Relaxed crystal structures

Ni8O7(O2) (R-3m), relaxed in r2SCAN+U+rVV10:
{"group": "R-3m", "cell": {"a": 2.975, "c": 60.586}, "sites": [["O", "3a", 0, 0, 0], ["Ni", "6c", 0, 0, 0.6863], ["O", "6c", 0, 0, 0.3727], ["Ni", "6c", 0, 0, 0.059], ["O", "6c", 0, 0, 0.7454], ["Ni", "6c", 0, 0, 0.4317], ["O", "6c", 0, 0, 0.1181], ["Ni", "6c", 0, 0, 0.8048], ["O", "6c", 0, 0, 0.488]]}

Ni5O6 (Cm), relaxed in r2SCAN+U+rVV10:
{"group": "Cm", "cell": {"a": 5.151, "b": 2.98, "c": 26.086, "beta": 93.46}, "sites": [["Ni", "2a", 0.3465, 0, 0.0395], ["Ni", "2a", 0.0458, 0, 0.1317], ["Ni", "2a", 0.7406, 0, 0.2232], ["Ni", "2a", 0.4353, 0, 0.3148], ["Ni", "2a", 0.13, 0, 0.4063], ["Ni", "2a", 0.8247, 0, 0.4979], ["Ni", "2a", 0.5195, 0, 0.5894], ["Ni", "2a", 0.2142, 0, 0.681], ["Ni", "2a", 0.9091, 0, 0.7725], ["Ni", "2a", 0.5993, 0, 0.8647], ["O", "2a", -0.0072, 0, -0.0001], ["O", "2a", 0.6986, 0, 0.0859], ["O", "2a", 0.3931, 0, 0.1774], ["O", "2a", 0.0879, 0, 0.269], ["O", "2a", 0.7827, 0, 0.3605], ["O", "2a", 0.4774, 0, 0.4521], ["O", "2a", 0.1721, 0, 0.5436], ["O", "2a", 0.8668, 0, 0.6352], ["O", "2a", 0.5616, 0, 0.7267], ["O", "2a", 0.2566, 0, 0.8182], ["O", "2a", 0.9579, 0, 0.9045], ["O", "2a", 0.1186, 0, 0.9524]]}

Ni12O13 (C2/m), relaxed in r2SCAN+U+rVV10:
{"group": "C2/m", "cell": {"a": 4.148, "b": 4.148, "c": 26.89, "beta": 94.19}, "sites": [["Ni", "4i", 0.0435, 0, 0.0682], ["Ni", "4i", 0.118, 0, 0.227], ["Ni", "4i", 0.1932, 0, 0.383], ["Ni", "4i", 0.2689, 0, 0.539], ["Ni", "4i", 0.3446, 0, 0.6949], ["Ni", "4i", 0.4195, 0, 0.8504], ["O", "2a", 0, 0, 0], ["O", "4i", 0.0798, 0, 0.1491], ["O", "4i", 0.1554, 0, 0.3051], ["O", "4i", 0.2311, 0, 0.461], ["O", "4i", 0.3067, 0, 0.6169], ["O", "4i", 0.3822, 0, 0.7729], ["O", "4i", 0.4543, 0, 0.9235]]}

CaNi9O10 (P4/mmm), relaxed in r2SCAN+U+rVV10:
{"group": "P4/mmm", "cell": {"a": 3.01, "c": 21.018}, "sites": [["Ca", "1a", 0, 0, 0], ["Ni", "2h", 0.5, 0.5, 0.1071], ["Ni", "2g", 0, 0, 0.2063], ["Ni", "2h", 0.5, 0.5, 0.3039], ["Ni", "2g", 0, 0, 0.402], ["Ni", "1d", 0.5, 0.5, 0.5], ["O", "1c", 0.5, 0.5, 0], ["O", "2g", 0, 0, 0.11], ["O", "2h", 0.5, 0.5, 0.2055], ["O", "2g", 0, 0, 0.3041], ["O", "2h", 0.5, 0.5, 0.4019], ["O", "1b", 0, 0, 0.5]]}

CaNi3O7 (R-3), relaxed in r2SCAN+U+rVV10:
{"group": "R-3", "cell": {"a": 7.336, "c": 15.664}, "sites": [["Ca", "6c", 0, 0, 0.1508], ["Ni", "18f", 0.4271, 0.1434, -0.0023], ["O", "18f", 0.7368, 0.7868, 0.0647], ["O", "18f", 0.8987, 0.5241, 0.0618], ["O", "6c", 0, 0, 0.3962]]}

Ca4Ni3O8(O2)2 (P-1), relaxed in r2SCAN+U+rVV10:
{"group": "P-1", "cell": {"a": 4.767, "b": 5.779, "c": 8.268, "alpha": 92.53, "beta": 98.34, "gamma": 88.33}, "sites": [["Ca", "2i", 0.5835, 0.5061, 0.2875], ["Ca", "2i", 0.201, 0.0282, 0.3414], ["Ni", "1d", 0.5, 0, 0], ["Ni", "2i", -0.0032, 0.2541, -0.0004], ["O", "2i", 0.3475, 0.2316, 0.1259], ["O", "2i", 0.3554, 0.7846, 0.1272], ["O", "2i", 0.8593, 0.0072, 0.1173], ["O", "2i", 0.9199, 0.5115, 0.1273], ["O", "2i", 0.8527, 0.2478, 0.4703], ["O", "2i", 0.4501, 0.7513, 0.5025]]}

CaNi7O14 (P-3), relaxed in r2SCAN+U+rVV10:
{"group": "P-3", "cell": {"a": 7.346, "c": 5.447}, "sites": [["Ca", "1b", 0, 0, 0.5], ["Ni", "1a", 0, 0, 0], ["Ni", "6g", 0.4306, 0.1432, 0.0001], ["O", "6g", 0.7461, 0.7978, 0.1864], ["O", "6g", 0.9039, 0.5243, 0.1752], ["O", "2d", "1/3", "2/3", 0.1748]]}

CaNi2O5 (P-1), relaxed in r2SCAN+U+rVV10:
{"group": "P-1", "cell": {"a": 4.787, "b": 7.453, "c": 6.285, "alpha": 56.64, "beta": 106.64, "gamma": 108.62}, "sites": [["Ca", "2i", 0.0582, 0.8008, 0.4467], ["Ni", "2i", 0.2023, 0.3981, 0.0074], ["Ni", "2i", 0.5988, 0.1974, 0.0006], ["O", "2i", 0.4174, 0.9139, 0.2024], ["O", "2i", 0.9658, 0.1406, 0.2059], ["O", "2i", 0.7395, 0.6942, 0.1857], ["O", "2i", 0.5653, 0.3183, 0.1889], ["O", "2i", 0.1569, 0.523, 0.1874]]}

Ca2Ni5O12 (P-1), relaxed in r2SCAN+U:
{"group": "P-1", "cell": {"a": 7.43, "b": 5.557, "c": 6.398, "alpha": 90.84, "beta": 56.34, "gamma": 78.57}, "sites": [["Ca", "2i", 0.7699, 0.0661, 0.4481], ["Ni", "1c", 0, 0.5, 0], ["Ni", "2i", 0.3272, 0.1702, 0.0111], ["Ni", "2i", 0.3275, 0.6704, 0.0046], ["O", "2i", 0.1499, 0.9697, 0.2145], ["O", "2i", 0.7921, 0.3191, 0.1764], ["O", "2i", 0.777, 0.7883, 0.1852], ["O", "2i", 0.1253, 0.4778, 0.19], ["O", "2i", 0.4728, 0.1335, 0.183], ["O", "2i", 0.4708, 0.6361, 0.1775]]}

Ca2Ni5O12 (P-1), relaxed in r2SCAN+U:
{"group": "P-1", "cell": {"a": 7.395, "b": 5.608, "c": 6.228, "alpha": 63.24, "beta": 101.74, "gamma": 78.99}, "sites": [["Ca", "2i", 0.1279, 0.7409, 0.4531], ["Ni", "1c", 0, 0.5, 0], ["Ni", "2i", 0.334, 0.1642, 0.0025], ["Ni", "2i", 0.3322, 0.6679, 0.0018], ["O", "2i", 0.2977, 0.8316, 0.1904], ["O", "2i", 0.9256, 0.193, 0.1982], ["O", "2i", 0.9242, 0.6471, 0.1969], ["O", "2i", 0.2669, 0.341, 0.1842], ["O", "2i", 0.6059, 0.0074, 0.1821], ["O", "2i", 0.6002, 0.5095, 0.1793]]}

Ca2Ni5O12 (P-1), relaxed in r2SCAN+U+rVV10:
{"group": "P-1", "cell": {"a": 7.381, "b": 5.591, "c": 6.19, "alpha": 63.18, "beta": 101.77, "gamma": 78.98}, "sites": [["Ca", "2i", 0.1273, 0.7405, 0.4538], ["Ni", "1c", 0, 0.5, 0], ["Ni", "2i", 0.3345, 0.1636, 0.0036], ["Ni", "2i", 0.3324, 0.6675, 0.0026], ["O", "2i", 0.2991, 0.8301, 0.1931], ["O", "2i", 0.9258, 0.1925, 0.1981], ["O", "2i", 0.924, 0.6479, 0.1966], ["O", "2i", 0.2674, 0.3396, 0.1872], ["O", "2i", 0.6067, 0.0064, 0.1839], ["O", "2i", 0.6004, 0.509, 0.1802]]}

CaNi3O7 (R-3), relaxed in r2SCANh:
{"group": "R-3", "cell": {"a": 7.315, "c": 15.794}, "sites": [["Ca", "6c", 0, 0, 0.1504], ["Ni", "18f", 0.4268, 0.1433, -0.0022], ["O", "18f", 0.7369, 0.7873, 0.0635], ["O", "18f", 0.8985, 0.5245, 0.0608], ["O", "6c", 0, 0, 0.3946]]}
